Relaxed structures from a DFT study of Ir(cyclo[C(CH2)CHCHCHCH]) adsorbed on Ir(111)

They can include metastable forms and reference structures, such as a clean host or a free molecule. Learned potentials proposed many of the starting structures, and made any amorphous part.

A slab (C6H6Ir97), relaxed in rev-vdW-DF2 with the first 64 atoms held:
109
Lattice="10.9144 0 0 -5.4572 9.4522 0 0 0 30" pbc="T T F"
Ir 1.364 0.788 6
Ir 4.093 0.788 6
Ir 6.822 0.788 6
Ir 9.55 0.788 6
Ir 0 3.151 6
Ir 2.729 3.151 6
Ir 5.457 3.151 6
Ir 8.186 3.151 6
Ir -1.364 5.514 6
Ir 1.364 5.514 6
Ir 4.093 5.514 6
Ir 6.822 5.514 6
Ir -2.729 7.877 6
Ir 0 7.877 6
Ir 2.729 7.877 6
Ir 5.457 7.877 6
Ir 0 0 8.228
Ir 2.729 0 8.228
Ir 5.457 0 8.228
Ir 8.186 0 8.228
Ir -1.364 2.363 8.228
Ir 1.364 2.363 8.228
Ir 4.093 2.363 8.228
Ir 6.822 2.363 8.228
Ir -2.729 4.726 8.228
Ir 0 4.726 8.228
Ir 2.729 4.726 8.228
Ir 5.457 4.726 8.228
Ir -4.093 7.089 8.228
Ir -1.364 7.089 8.228
Ir 1.364 7.089 8.228
Ir 4.093 7.089 8.228
Ir 0 1.575 10.456
Ir 2.729 1.575 10.456
Ir 5.457 1.575 10.456
Ir 8.186 1.575 10.456
Ir -1.364 3.938 10.456
Ir 1.364 3.938 10.456
Ir 4.093 3.938 10.456
Ir 6.822 3.938 10.456
Ir -2.729 6.301 10.456
Ir 0 6.301 10.456
Ir 2.729 6.301 10.456
Ir 5.457 6.301 10.456
Ir -4.093 8.665 10.456
Ir -1.364 8.665 10.456
Ir 1.364 8.665 10.456
Ir 4.093 8.665 10.456
Ir 1.364 0.788 12.684
Ir 4.093 0.788 12.684
Ir 6.822 0.788 12.684
Ir 9.55 0.788 12.684
Ir 0 3.151 12.684
Ir 2.729 3.151 12.684
Ir 5.457 3.151 12.684
Ir 8.186 3.151 12.684
Ir -1.364 5.514 12.684
Ir 1.364 5.514 12.684
Ir 4.093 5.514 12.684
Ir 6.822 5.514 12.684
Ir -2.729 7.877 12.684
Ir 0 7.877 12.684
Ir 2.729 7.877 12.684
Ir 5.457 7.877 12.684
Ir -1.361 2.359 14.896
Ir 1.364 2.363 14.9
Ir 4.096 2.361 14.898
Ir 6.828 2.357 14.895
Ir -2.721 4.724 14.894
Ir 0.013 4.737 14.913
Ir 2.731 4.736 14.905
Ir 5.463 4.726 14.895
Ir -4.092 7.089 14.899
Ir -1.349 7.085 14.904
Ir 1.368 7.086 14.903
Ir 4.094 7.104 14.926
Ir -2.727 9.445 14.903
Ir 0.012 9.441 14.909
Ir 2.743 9.433 14.932
Ir 5.445 9.439 14.91
Ir 0.009 1.578 17.073
Ir 2.735 1.568 17.083
Ir 5.463 1.581 17.079
Ir 8.195 1.585 17.082
Ir -1.359 3.931 17.082
Ir 1.381 3.9 17.086
Ir 4.111 3.917 17.08
Ir 6.839 3.931 17.082
Ir 2.818 6.231 17.092
Ir -2.723 6.289 17.084
Ir 5.487 6.284 17.078
Ir -4.076 8.658 17.08
Ir -1.386 8.677 17.079
Ir 1.351 8.74 17.098
Ir -0.072 6.252 17.177
Ir 4.126 8.669 17.255
Ir 1.385 7.053 19.033
C 4.18 8.692 19.433
H 9.688 0.304 19.7
H 5.131 8.21 19.699
C 3.056 8.035 20.142
H 6.975 0.219 20.331
H 3.733 5.897 20.345
C 2.963 6.644 20.528
C 1.793 8.636 20.519
C 1.692 6.409 21.153
C 0.967 7.647 21.151
H 1.336 5.458 21.538
H -0.038 7.803 21.534

A slab (C6H6Ir97), relaxed in rev-vdW-DF2 with the first 64 atoms held:
109
Lattice="10.9144 0 0 -5.4572 9.4522 0 0 0 30" pbc="T T F"
Ir 1.364 0.788 6
Ir 4.093 0.788 6
Ir 6.822 0.788 6
Ir 9.55 0.788 6
Ir 0 3.151 6
Ir 2.729 3.151 6
Ir 5.457 3.151 6
Ir 8.186 3.151 6
Ir -1.364 5.514 6
Ir 1.364 5.514 6
Ir 4.093 5.514 6
Ir 6.822 5.514 6
Ir -2.729 7.877 6
Ir 0 7.877 6
Ir 2.729 7.877 6
Ir 5.457 7.877 6
Ir 0 0 8.228
Ir 2.729 0 8.228
Ir 5.457 0 8.228
Ir 8.186 0 8.228
Ir -1.364 2.363 8.228
Ir 1.364 2.363 8.228
Ir 4.093 2.363 8.228
Ir 6.822 2.363 8.228
Ir -2.729 4.726 8.228
Ir 0 4.726 8.228
Ir 2.729 4.726 8.228
Ir 5.457 4.726 8.228
Ir -4.093 7.089 8.228
Ir -1.364 7.089 8.228
Ir 1.364 7.089 8.228
Ir 4.093 7.089 8.228
Ir 0 1.575 10.456
Ir 2.729 1.575 10.456
Ir 5.457 1.575 10.456
Ir 8.186 1.575 10.456
Ir -1.364 3.938 10.456
Ir 1.364 3.938 10.456
Ir 4.093 3.938 10.456
Ir 6.822 3.938 10.456
Ir -2.729 6.301 10.456
Ir 0 6.301 10.456
Ir 2.729 6.301 10.456
Ir 5.457 6.301 10.456
Ir -4.093 8.665 10.456
Ir -1.364 8.665 10.456
Ir 1.364 8.665 10.456
Ir 4.093 8.665 10.456
Ir 1.364 0.788 12.684
Ir 4.093 0.788 12.684
Ir 6.822 0.788 12.684
Ir 9.55 0.788 12.684
Ir 0 3.151 12.684
Ir 2.729 3.151 12.684
Ir 5.457 3.151 12.684
Ir 8.186 3.151 12.684
Ir -1.364 5.514 12.684
Ir 1.364 5.514 12.684
Ir 4.093 5.514 12.684
Ir 6.822 5.514 12.684
Ir -2.729 7.877 12.684
Ir 0 7.877 12.684
Ir 2.729 7.877 12.684
Ir 5.457 7.877 12.684
Ir 5.454 0.002 14.882
Ir 1.372 2.359 14.893
Ir 4.102 2.367 14.9
Ir 6.827 2.362 14.905
Ir 9.55 2.355 14.903
Ir -2.73 4.727 14.893
Ir 0.007 4.731 14.902
Ir 2.738 4.732 14.891
Ir 5.462 4.741 14.921
Ir -1.36 7.085 14.905
Ir 1.372 7.105 14.92
Ir 4.104 7.083 14.92
Ir 6.812 7.077 14.921
Ir -2.727 9.443 14.9
Ir 2.719 9.438 14.919
Ir 5.458 9.442 14.89
Ir 0.019 1.572 17.073
Ir 2.745 1.566 17.084
Ir 5.471 1.563 17.076
Ir 8.202 1.593 17.087
Ir -1.348 3.929 17.086
Ir 1.377 3.925 17.074
Ir 4.09 3.921 17.07
Ir 6.847 3.921 17.08
Ir 2.754 6.25 17.103
Ir -2.701 6.288 17.08
Ir -0.007 6.279 17.087
Ir -4.079 8.675 17.07
Ir -1.346 8.659 17.076
Ir 4.153 8.669 17.1
Ir 1.341 8.677 17.217
Ir 5.497 6.278 17.262
Ir 2.658 7.927 19.125
C 5.517 6.261 19.434
H 5.557 5.196 19.703
H 6.469 6.737 19.705
C 4.399 6.922 20.143
H 5.074 9.063 20.325
H 2.865 5.286 20.367
C 4.314 8.313 20.532
C 3.147 6.32 20.553
C 2.35 7.302 21.235
C 3.074 8.539 21.221
H 8.193 0.035 21.631
H 1.362 7.139 21.658

A slab (C6H6Ir97), relaxed in rev-vdW-DF2 with the first 64 atoms held:
109
Lattice="10.9144 0 0 -5.4572 9.4522 0 0 0 30" pbc="T T F"
Ir 1.364 0.788 6
Ir 4.093 0.788 6
Ir 6.822 0.788 6
Ir 9.55 0.788 6
Ir 0 3.151 6
Ir 2.729 3.151 6
Ir 5.457 3.151 6
Ir 8.186 3.151 6
Ir -1.364 5.514 6
Ir 1.364 5.514 6
Ir 4.093 5.514 6
Ir 6.822 5.514 6
Ir -2.729 7.877 6
Ir 0 7.877 6
Ir 2.729 7.877 6
Ir 5.457 7.877 6
Ir 0 0 8.228
Ir 2.729 0 8.228
Ir 5.457 0 8.228
Ir 8.186 0 8.228
Ir -1.364 2.363 8.228
Ir 1.364 2.363 8.228
Ir 4.093 2.363 8.228
Ir 6.822 2.363 8.228
Ir -2.729 4.726 8.228
Ir 0 4.726 8.228
Ir 2.729 4.726 8.228
Ir 5.457 4.726 8.228
Ir -4.093 7.089 8.228
Ir -1.364 7.089 8.228
Ir 1.364 7.089 8.228
Ir 4.093 7.089 8.228
Ir 0 1.575 10.456
Ir 2.729 1.575 10.456
Ir 5.457 1.575 10.456
Ir 8.186 1.575 10.456
Ir -1.364 3.938 10.456
Ir 1.364 3.938 10.456
Ir 4.093 3.938 10.456
Ir 6.822 3.938 10.456
Ir -2.729 6.301 10.456
Ir 0 6.301 10.456
Ir 2.729 6.301 10.456
Ir 5.457 6.301 10.456
Ir -4.093 8.665 10.456
Ir -1.364 8.665 10.456
Ir 1.364 8.665 10.456
Ir 4.093 8.665 10.456
Ir 1.364 0.788 12.684
Ir 4.093 0.788 12.684
Ir 6.822 0.788 12.684
Ir 9.55 0.788 12.684
Ir 0 3.151 12.684
Ir 2.729 3.151 12.684
Ir 5.457 3.151 12.684
Ir 8.186 3.151 12.684
Ir -1.364 5.514 12.684
Ir 1.364 5.514 12.684
Ir 4.093 5.514 12.684
Ir 6.822 5.514 12.684
Ir -2.729 7.877 12.684
Ir 0 7.877 12.684
Ir 2.729 7.877 12.684
Ir 5.457 7.877 12.684
Ir 0.003 0 14.888
Ir 8.188 0.009 14.935
Ir 6.841 2.347 14.906
Ir 9.548 2.346 14.927
Ir 1.358 2.352 14.912
Ir 4.099 2.354 14.9
Ir -2.725 4.723 14.901
Ir 0.003 4.724 14.896
Ir 2.729 4.725 14.891
Ir 5.463 4.728 14.898
Ir -4.087 7.102 14.914
Ir -1.354 7.09 14.894
Ir 1.37 7.105 14.924
Ir 4.096 7.095 14.902
Ir -2.724 9.45 14.898
Ir 0.021 9.445 14.923
Ir 4.07 8.593 17.043
Ir 0.04 1.613 17.1
Ir 2.761 1.582 17.081
Ir 5.453 1.594 17.069
Ir 1.375 3.937 17.076
Ir 4.102 3.933 17.081
Ir 6.828 3.944 17.078
Ir -1.351 3.953 17.082
Ir -2.712 6.291 17.087
Ir -0.001 6.284 17.081
Ir 2.744 6.266 17.074
Ir 5.471 6.267 17.087
Ir -1.374 8.652 17.078
Ir 8.187 1.601 17.201
Ir -4.041 8.639 17.161
Ir 1.368 8.644 17.214
Ir 5.311 9.359 19.067
C 8.286 1.383 19.37
C 1.171 8.842 19.398
H 5.771 0.066 19.51
H 7.554 2.143 19.689
C 2.443 9.43 19.653
H 1.002 7.856 19.841
C 9.633 1.509 20.04
H -0.802 2.478 20.177
C 3.553 8.786 20.334
H 3.514 7.753 20.681
C 9.868 0.366 20.888
H 10.485 0.301 21.784

A slab (C6H6Ir97), relaxed in rev-vdW-DF2 with the first 64 atoms held:
109
Lattice="10.9144 0 0 -5.4572 9.4522 0 0 0 30" pbc="T T F"
Ir 1.364 0.788 6
Ir 4.093 0.788 6
Ir 6.822 0.788 6
Ir 9.55 0.788 6
Ir 0 3.151 6
Ir 2.729 3.151 6
Ir 5.457 3.151 6
Ir 8.186 3.151 6
Ir -1.364 5.514 6
Ir 1.364 5.514 6
Ir 4.093 5.514 6
Ir 6.822 5.514 6
Ir -2.729 7.877 6
Ir 0 7.877 6
Ir 2.729 7.877 6
Ir 5.457 7.877 6
Ir 0 0 8.228
Ir 2.729 0 8.228
Ir 5.457 0 8.228
Ir 8.186 0 8.228
Ir -1.364 2.363 8.228
Ir 1.364 2.363 8.228
Ir 4.093 2.363 8.228
Ir 6.822 2.363 8.228
Ir -2.729 4.726 8.228
Ir 0 4.726 8.228
Ir 2.729 4.726 8.228
Ir 5.457 4.726 8.228
Ir -4.093 7.089 8.228
Ir -1.364 7.089 8.228
Ir 1.364 7.089 8.228
Ir 4.093 7.089 8.228
Ir 0 1.575 10.456
Ir 2.729 1.575 10.456
Ir 5.457 1.575 10.456
Ir 8.186 1.575 10.456
Ir -1.364 3.938 10.456
Ir 1.364 3.938 10.456
Ir 4.093 3.938 10.456
Ir 6.822 3.938 10.456
Ir -2.729 6.301 10.456
Ir 0 6.301 10.456
Ir 2.729 6.301 10.456
Ir 5.457 6.301 10.456
Ir -4.093 8.665 10.456
Ir -1.364 8.665 10.456
Ir 1.364 8.665 10.456
Ir 4.093 8.665 10.456
Ir 1.364 0.788 12.684
Ir 4.093 0.788 12.684
Ir 6.822 0.788 12.684
Ir 9.55 0.788 12.684
Ir 0 3.151 12.684
Ir 2.729 3.151 12.684
Ir 5.457 3.151 12.684
Ir 8.186 3.151 12.684
Ir -1.364 5.514 12.684
Ir 1.364 5.514 12.684
Ir 4.093 5.514 12.684
Ir 6.822 5.514 12.684
Ir -2.729 7.877 12.684
Ir 0 7.877 12.684
Ir 2.729 7.877 12.684
Ir 5.457 7.877 12.684
Ir -0.001 0 14.904
Ir 6.844 2.347 14.877
Ir -1.357 2.354 14.903
Ir 1.379 2.355 14.908
Ir 4.102 2.352 14.919
Ir -2.721 4.722 14.891
Ir 0.011 4.724 14.902
Ir 2.728 4.726 14.904
Ir 5.461 4.725 14.894
Ir -4.09 7.086 14.894
Ir -1.339 7.078 14.877
Ir 1.366 7.113 14.923
Ir 4.086 7.093 14.892
Ir -2.714 9.45 14.919
Ir 0.011 9.446 14.924
Ir 2.709 9.438 14.923
Ir 0.013 1.569 17.086
Ir 8.202 1.583 17.075
Ir 5.476 1.695 17.088
Ir -1.351 3.931 17.09
Ir 1.376 3.931 17.086
Ir 6.838 3.935 17.069
Ir 4.093 3.967 17.082
Ir -2.717 6.288 17.069
Ir 0.001 6.283 17.075
Ir 2.738 6.296 17.076
Ir 5.463 6.298 17.079
Ir -1.458 8.589 17.089
Ir -4.118 8.651 17.082
Ir 4.102 8.659 17.076
Ir 2.765 1.555 17.175
Ir 1.395 8.646 17.431
Ir 4.678 0.452 19.075
C 1.842 8.382 19.55
H 1.91 7.303 19.737
H 2.812 8.86 19.738
C 0.753 9.012 20.318
H 6.888 1.707 20.503
H -0.781 7.361 20.494
C 6.106 0.968 20.666
C -0.524 8.405 20.661
C 4.792 1.22 21.165
C -1.393 9.422 21.162
H 4.407 2.182 21.49
H -2.42 9.281 21.486
